Relaxed structures from a DFT study of a free-standing (111) film of 5 cation layers cut from polar orthorhombic (Pca21) HfO2; polar axis c, with 1 NH3 taken up on each face per 45 Å² cell

They can include metastable forms, forms that only their symmetry keeps from distorting, and reference structures, such as a clean host or a free molecule. Many lattices were held, and may come from another functional. Learned potentials proposed many of the starting structures, and made any amorphous part.

A film (6 H, 20 Hf, 2 N and 40 O atoms), relaxed in r2SCAN+rVV10:
68
Lattice="7.1084 0 0 3.5377 6.319 0 0 0 31.2" pbc="T T F"
H 7.146 5.107 6.978
H 6.034 3.893 7.151
N 6.4 4.745 7.561
H 5.639 5.444 7.628
O 0.945 0.047 8.642
O 3.5 2.366 8.773
O 8.701 5.785 8.752
O 6.866 2.481 9.311
Hf 1.76 1.611 9.61
Hf 5.082 1.398 9.654
Hf 3.371 5.002 9.671
Hf 7.163 4.559 9.752
O 3.305 0.245 10.315
O 8.949 3.676 10.338
O 5.152 4.339 10.384
O 6.397 0.163 10.865
O 4.592 2.03 11.545
O 1.532 1.45 11.635
O 7.17 4.556 11.908
Hf 3.437 0.457 12.455
Hf 5.324 3.693 12.522
O 3.348 4.465 12.484
Hf 8.76 3.346 12.644
Hf 7.111 0.276 12.801
O 6.873 2.296 13.239
O 5.389 5.727 13.302
O 5.128 0.093 13.436
O 2.864 2.025 13.707
O 8.189 4.022 14.505
O 5.072 3.466 14.568
O 7.16 0.241 14.914
Hf 6.955 2.482 15.423
Hf 8.847 5.685 15.541
O 3.33 0.121 15.55
Hf 5.178 5.333 15.616
Hf 3.53 2.249 15.678
O 5.367 1.423 16.234
O 3.299 4.267 16.193
O 1.556 2.074 16.351
O 6.411 4.026 16.683
O 4.592 5.98 17.475
O 8.633 5.456 17.565
O 3.585 2.251 17.839
Hf 1.747 1.337 18.424
Hf 3.382 4.438 18.367
O 6.865 2.107 18.474
Hf 5.148 1.042 18.619
Hf 7.05 4.256 18.694
O 6.838 6.273 19.142
O 8.899 3.388 19.22
O 5.084 4.054 19.348
O 9.924 5.996 19.642
O 1.475 1.083 20.411
O 4.583 1.694 20.467
O 7.125 4.266 20.859
Hf 3.36 0.152 21.439
Hf 8.673 2.847 21.407
Hf 5.27 3.417 21.471
O 3.223 4.071 21.495
Hf 10.455 6.236 21.574
O 6.842 2.03 22.085
O 5.2 5.435 22.139
O 8.623 6.075 22.359
O 2.668 1.651 22.587
H 3.892 2.408 23.554
N 4.764 2.966 23.662
H 5.473 2.397 24.11
H 4.577 3.789 24.222

A film (6 H, 20 Hf, 2 N and 40 O atoms), relaxed in r2SCAN+rVV10:
68
Lattice="7.1084 0 0 3.5377 6.319 0 0 0 31.3" pbc="T T F"
H 7.155 5.105 7.009
H 6.039 3.892 7.18
N 6.406 4.744 7.59
H 5.647 5.444 7.656
O 0.952 0.047 8.668
O 3.509 2.368 8.802
O 8.708 5.784 8.779
O 6.874 2.479 9.34
Hf 1.768 1.61 9.637
Hf 5.09 1.396 9.684
Hf 3.379 4.999 9.694
Hf 7.169 4.557 9.782
O 3.313 0.244 10.342
O 8.957 3.675 10.367
O 5.158 4.34 10.415
O 6.404 0.158 10.893
O 4.6 2.029 11.574
O 1.539 1.447 11.661
O 7.177 4.554 11.938
Hf 3.443 0.454 12.483
O 3.354 4.462 12.52
Hf 5.331 3.691 12.557
Hf 8.768 3.342 12.67
Hf 7.122 0.273 12.827
O 6.88 2.293 13.267
O 5.397 5.725 13.329
O 5.136 0.09 13.463
O 2.866 2.02 13.736
O 8.197 4.015 14.534
O 5.079 3.463 14.601
O 7.169 0.24 14.939
Hf 6.965 2.479 15.455
O 3.342 0.116 15.575
Hf 8.857 5.682 15.554
Hf 3.531 2.243 15.711
Hf 5.186 5.336 15.658
O 3.303 4.267 16.216
O 5.376 1.414 16.268
O 1.561 2.071 16.393
O 6.414 4.021 16.714
O 4.591 5.99 17.509
O 8.639 5.442 17.586
O 3.595 2.252 17.861
Hf 3.382 4.434 18.379
Hf 1.75 1.347 18.503
O 6.867 2.112 18.515
Hf 5.158 1.028 18.611
Hf 7.099 4.251 18.717
O 8.923 3.389 19.24
O 6.823 6.27 19.153
O 5.101 4.048 19.369
O 9.938 5.993 19.661
O 4.567 1.684 20.435
O 1.456 1.108 20.506
O 7.143 4.266 20.856
Hf 5.272 3.422 21.357
Hf 3.376 0.168 21.451
O 3.267 4.075 21.514
Hf 8.692 2.883 21.607
Hf 10.49 6.252 21.586
O 6.724 2.042 22.109
O 5.233 5.397 22.188
O 8.654 6.076 22.353
O 2.802 1.653 22.618
H 8.432 4.742 23.64
N 8.378 3.719 23.731
H 7.505 3.44 24.163
H 2.037 3.367 24.291
